Relaxed surfaces of DyGaSn (Cmcm)

Miller indices refer to the conventional cell with roughly a = 4.3 Å, b = 15.8 Å, c = 4.2 Å. A slab's termination, or an adsorbate's site, needn't be the most stable one. Unless it was free, the lattice is the bulk crystal's, which may come from another functional.

A (010) slab (8 Dy, 8 Ga and 8 Sn atoms), relaxed in r2SCAN with the first 12 atoms held:
24
Lattice="4.3626 0 0 0 8.3489 0 0 0 31.086" pbc="T T F"
Ga 2.181 3.131 12.447
Ga 2.181 7.305 12.447
Dy 0 1.044 13.135
Dy 0 5.218 13.135
Sn 2.181 1.044 15.543
Sn 2.181 5.218 15.543
Sn 0 3.131 15.705
Sn 0 7.305 15.705
Dy 2.181 3.131 18.113
Dy 2.181 7.305 18.113
Ga 0 1.044 18.802
Ga 0 5.218 18.802
Sn 0 3.152 6.857
Sn 2.181 1.498 8.257
Sn 2.181 4.798 8.266
Dy 0 7.299 10.105
Dy 0 3.135 10.256
Ga 2.181 1.019 10.928
Ga 2.181 5.242 10.937
Ga 0 3.131 20.16
Ga 0 7.305 20.397
Dy 2.181 1.151 21.166
Dy 2.181 5.111 21.167
Sn 0 3.131 22.758

A (010) slab (4 Dy, 4 Ga and 4 Sn atoms), relaxed in r2SCAN with the first 4 atoms held:
12
Lattice="4.1745 0 0 0 4.3626 0 0 0 28.6781" pbc="T T F"
Ga 1.044 2.181 12.447
Dy 3.131 0 13.135
Sn 3.131 2.181 15.543
Sn 1.044 0 15.705
Sn 3.131 0 7.617
Sn 1.044 2.181 8.096
Dy 1.044 0 10.338
Ga 3.131 2.181 10.807
Dy 1.044 2.181 18.102
Ga 3.131 0 18.858
Ga 1.044 0 20.447
Dy 3.131 2.181 20.922

A (111) slab (20 Dy, 20 Ga and 20 Sn atoms), relaxed in r2SCAN:
60
Lattice="8.1696 0 0 2.3296 11.8493 0 0 0 30.1818" pbc="T T F"
Ga 7.834 0.454 8.351
Ga 1.372 6.429 8.628
Sn 4.637 11.739 8.603
Dy 1.53 3.403 8.738
Dy 2.26 9.453 8.654
Sn 4.09 6.858 8.894
Sn 4.653 3.353 9.021
Dy 7.007 5.505 9.624
Ga 7.06 2.371 9.653
Dy 7.66 11.472 9.737
Ga 8.04 8.285 9.768
Sn 4.68 9.48 10.545
Sn 3.044 1.699 10.801
Sn 4.524 5.427 11.427
Ga 8.536 3.548 11.488
Ga 9.48 9.553 11.468
Dy 0.272 0.414 11.585
Dy 1.519 6.513 11.759
Dy 5.663 2.515 12.497
Dy 6.774 8.368 12.613
Ga 7.033 5.278 12.701
Ga 8.021 11.25 12.707
Sn 4.294 10.336 13.531
Sn 2.792 1.337 13.644
Sn 3.02 4.31 13.604
Sn 3.904 7.408 13.729
Ga 7.194 0.538 14.44
Ga 8.368 6.502 14.546
Dy 9.549 9.309 14.608
Dy 8.391 3.364 14.661
Dy 5.618 5.376 15.521
Ga 5.641 2.238 15.636
Dy 6.791 11.28 15.573
Ga 6.815 8.202 15.741
Sn 1.936 1.332 16.452
Sn 3.048 7.403 16.537
Sn 2.82 4.43 16.578
Sn 3.876 10.253 16.65
Ga 6.976 3.462 17.481
Ga 8.318 9.339 17.475
Dy 7.236 0.372 17.569
Dy 8.346 6.225 17.685
Dy 4.321 2.227 18.422
Dy 5.568 8.326 18.597
Ga 5.474 5.192 18.694
Ga 6.859 11.036 18.714
Sn 1.316 3.313 18.754
Sn 2.796 7.041 19.381
Sn 3.49 11.109 19.636
Ga 5.969 0.455 20.414
Dy 8.679 9.117 20.445
Ga 6.95 6.369 20.528
Dy 7.003 3.235 20.558
Sn 1.187 5.387 21.161
Sn 1.75 1.881 21.288
Dy 4.31 5.337 21.443
Dy 5.909 11.136 21.528
Ga 4.468 2.31 21.553
Sn 3.533 8.85 21.579
Ga 6.175 8.286 21.831

A (041) slab (10 Dy, 10 Ga and 10 Sn atoms), relaxed in r2SCAN:
30
Lattice="4.3626 0 0 2.1813 11.4756 0 0 0 30.9736" pbc="T T F"
Sn 2.181 10.724 9.26
Dy 2.181 1.375 9.364
Sn 2.181 8.028 9.605
Ga 4.363 3.117 10.172
Dy 2.181 5.137 10.224
Ga 4.363 0.909 11.415
Sn 4.363 7.326 11.547
Dy 4.363 10.347 12.079
Ga 4.363 4.556 12.161
Dy 2.181 2.502 12.902
Sn 2.181 5.96 13.377
Ga 4.363 0.527 13.874
Ga 2.181 9.535 14.228
Sn 4.363 4.341 14.908
Dy 4.363 7.534 15.101
Dy 4.363 11.035 15.872
Sn 2.181 2.752 16.066
Ga 2.181 9.033 16.745
Ga 2.181 6.566 17.099
Sn 4.363 1.133 17.597
Dy 4.363 4.59 18.072
Ga 2.181 2.537 18.813
Dy 4.363 8.221 18.895
Sn 4.363 11.243 19.427
Ga 2.181 6.184 19.559
Dy 4.363 1.956 20.75
Ga 2.181 3.976 20.801
Sn 2.181 10.54 21.369
Dy 4.363 5.718 21.609
Sn 2.181 7.844 21.714
